Relaxed structures: P63/mmc Co(10-11) on Pnma Ca2Si(100)

4 cells of Co(10-11) on 1 of Ca2Si(100), with [1-210] along [010]; the film is strained by −0.8% and −2.5% in the plane and +1.8% along its normal. The learned potential PET-MAD placed the film on the substrate, for up to three pairs of terminations. DFT then relaxed up to 6 Å on each side of the interface, with the rest of the substrate held and the rest of the film rigid, and the same atoms of each slab alone.

The interface (24 Ca, 56 Co and 12 Si atoms), relaxed in r2SCAN+rVV10:
92
Lattice="4.809 0 0 0 8.9982 0 0 0 50.4" pbc="T T F"
Ca 1.2 7.293 7.539
Ca 1.195 3.648 8.011
Si 3.605 5.552 8.655
Si 1.201 0.95 9.069
Ca 3.607 8.471 9.707
Ca 3.609 2.896 10.594
Ca 1.206 6.114 10.955
Ca 1.202 0.677 12.034
Si 1.202 3.563 12.74
Si 3.607 8.062 12.693
Ca 3.607 5.175 13.442
Ca 3.607 1.607 14.469
Ca 1.202 7.391 14.76
Ca 1.202 3.823 15.786
Si 1.202 0.936 16.535
Si 3.607 5.436 16.488
Ca 3.607 8.322 17.237
Ca 3.607 2.892 18.264
Ca 1.202 6.106 18.555
Ca 1.202 0.676 19.581
Si 1.202 3.563 20.33
Si 3.607 8.062 20.283
Ca 3.607 5.175 21.032
Ca 3.607 1.607 22.059
Ca 1.202 7.391 22.349
Ca 1.202 3.823 23.376
Si 3.607 5.436 24.078
Si 1.244 0.975 24.221
Ca 3.65 8.265 24.95
Ca 3.665 2.652 25.552
Ca 1.303 5.71 26.245
Ca 1.4 1.01 27.838
Ca 3.796 7.359 28.64
Ca 3.815 3.951 28.921
Si 1.395 5.694 29.268
Si 3.849 1.087 29.412
Co 2.436 2.158 31.048
Co 2.666 6.495 31.136
Co 0.256 6.605 31.1
Co 0.801 8.914 31.083
Co 0.045 2.164 31.168
Co 1.637 4.372 31.262
Co 3.181 8.848 31.268
Co 4.077 4.505 31.549
Co 1.734 7.64 33.01
Co 4.141 7.597 33.046
Co 1.806 1.009 33.148
Co 0.753 3.134 33.13
Co 3.127 3.09 33.105
Co 4.222 0.998 33.223
Co 0.607 5.538 33.292
Co 2.962 5.523 33.358
Co 0.6 8.644 34.915
Co 2.998 8.656 34.91
Co 1.823 4.138 34.986
Co 4.228 4.144 34.96
Co 0.594 2.015 35.209
Co 2.996 2.02 35.21
Co 1.798 6.561 35.229
Co 4.208 6.55 35.228
Co 1.803 0.623 36.837
Co 4.208 0.623 36.837
Co 0.601 5.122 36.837
Co 3.006 5.122 36.837
Co 1.803 3.039 37.157
Co 4.208 3.039 37.157
Co 0.601 7.538 37.157
Co 3.006 7.538 37.157
Co 0.601 1.62 38.756
Co 3.006 1.62 38.756
Co 1.803 6.119 38.756
Co 4.208 6.119 38.756
Co 0.601 4.036 39.076
Co 3.006 4.036 39.076
Co 1.803 8.535 39.076
Co 4.208 8.535 39.076
Co 1.803 2.617 40.675
Co 4.208 2.617 40.675
Co 0.601 7.117 40.675
Co 3.006 7.117 40.675
Co 0.601 0.534 40.995
Co 3.006 0.534 40.995
Co 1.803 5.033 40.995
Co 4.208 5.033 40.995
Co 0.601 3.615 42.594
Co 3.006 3.615 42.594
Co 1.803 8.114 42.594
Co 4.208 8.114 42.594
Co 1.803 1.531 42.914
Co 4.208 1.531 42.914
Co 0.601 6.03 42.914
Co 3.006 6.03 42.914

The slab of Pnma Ca2Si(100) alone (24 Ca and 12 Si atoms), relaxed in r2SCAN+rVV10:
36
Lattice="4.809 0 0 0 8.9982 0 0 0 35.84" pbc="T T F"
Ca 1.2 7.293 7.064
Ca 1.195 3.648 7.537
Si 3.605 5.552 8.18
Si 1.201 0.95 8.595
Ca 3.607 8.471 9.233
Ca 3.609 2.896 10.119
Ca 1.206 6.114 10.481
Ca 1.202 0.677 11.559
Si 3.607 8.062 12.219
Si 1.202 3.563 12.266
Ca 3.607 5.175 12.968
Ca 3.607 1.607 13.994
Ca 1.202 7.391 14.285
Ca 1.202 3.823 15.312
Si 3.607 5.436 16.014
Si 1.202 0.936 16.061
Ca 3.607 8.322 16.762
Ca 3.607 2.892 17.789
Ca 1.202 6.106 18.08
Ca 1.202 0.676 19.106
Si 3.607 8.062 19.808
Si 1.202 3.563 19.855
Ca 3.607 5.175 20.557
Ca 3.607 1.607 21.584
Ca 1.202 7.391 21.875
Ca 1.202 3.823 22.901
Si 1.201 0.965 23.61
Si 3.607 5.436 23.603
Ca 3.605 8.316 24.302
Ca 3.607 2.892 25.368
Ca 1.2 6.101 25.767
Ca 1.2 0.546 26.637
Si 3.604 8.068 27.254
Si 1.2 3.461 27.685
Ca 3.603 5.377 28.358
Ca 3.605 1.736 28.81

The strained slab of P63/mmc Co(10-11) alone (56 Co atoms), relaxed in r2SCAN+rVV10:
56
Lattice="4.809 0 0 0 8.9982 0 0 0 25.6" pbc="T T F"
Co 1.873 2.103 6.939
Co 4.277 2.103 6.939
Co 0.67 6.602 6.939
Co 3.075 6.602 6.939
Co 1.873 4.444 7.225
Co 4.277 4.444 7.225
Co 0.67 8.943 7.225
Co 3.075 8.943 7.225
Co 0.67 3.093 8.838
Co 3.075 3.093 8.838
Co 1.873 7.592 8.838
Co 4.277 7.592 8.838
Co 1.873 0.983 9.114
Co 4.277 0.983 9.114
Co 0.67 5.482 9.114
Co 3.075 5.482 9.114
Co 1.873 4.097 10.736
Co 4.277 4.097 10.736
Co 0.67 8.596 10.736
Co 3.075 8.596 10.736
Co 0.67 1.975 11.038
Co 3.075 1.975 11.038
Co 1.873 6.474 11.038
Co 4.277 6.474 11.038
Co 1.873 0.569 12.64
Co 4.277 0.569 12.64
Co 0.67 5.068 12.64
Co 3.075 5.068 12.64
Co 1.873 2.984 12.96
Co 4.277 2.984 12.96
Co 0.67 7.484 12.96
Co 3.075 7.484 12.96
Co 0.67 1.566 14.559
Co 3.075 1.566 14.559
Co 1.873 6.065 14.559
Co 4.277 6.065 14.559
Co 0.67 3.982 14.879
Co 3.075 3.982 14.879
Co 1.873 8.481 14.879
Co 4.277 8.481 14.879
Co 1.873 2.563 16.478
Co 4.277 2.563 16.478
Co 0.67 7.062 16.478
Co 3.075 7.062 16.478
Co 0.67 0.48 16.798
Co 3.075 0.48 16.798
Co 1.873 4.979 16.798
Co 4.277 4.979 16.798
Co 0.67 3.56 18.397
Co 3.075 3.56 18.397
Co 1.873 8.059 18.397
Co 4.277 8.059 18.397
Co 1.873 1.477 18.717
Co 4.277 1.477 18.717
Co 0.67 5.976 18.717
Co 3.075 5.976 18.717
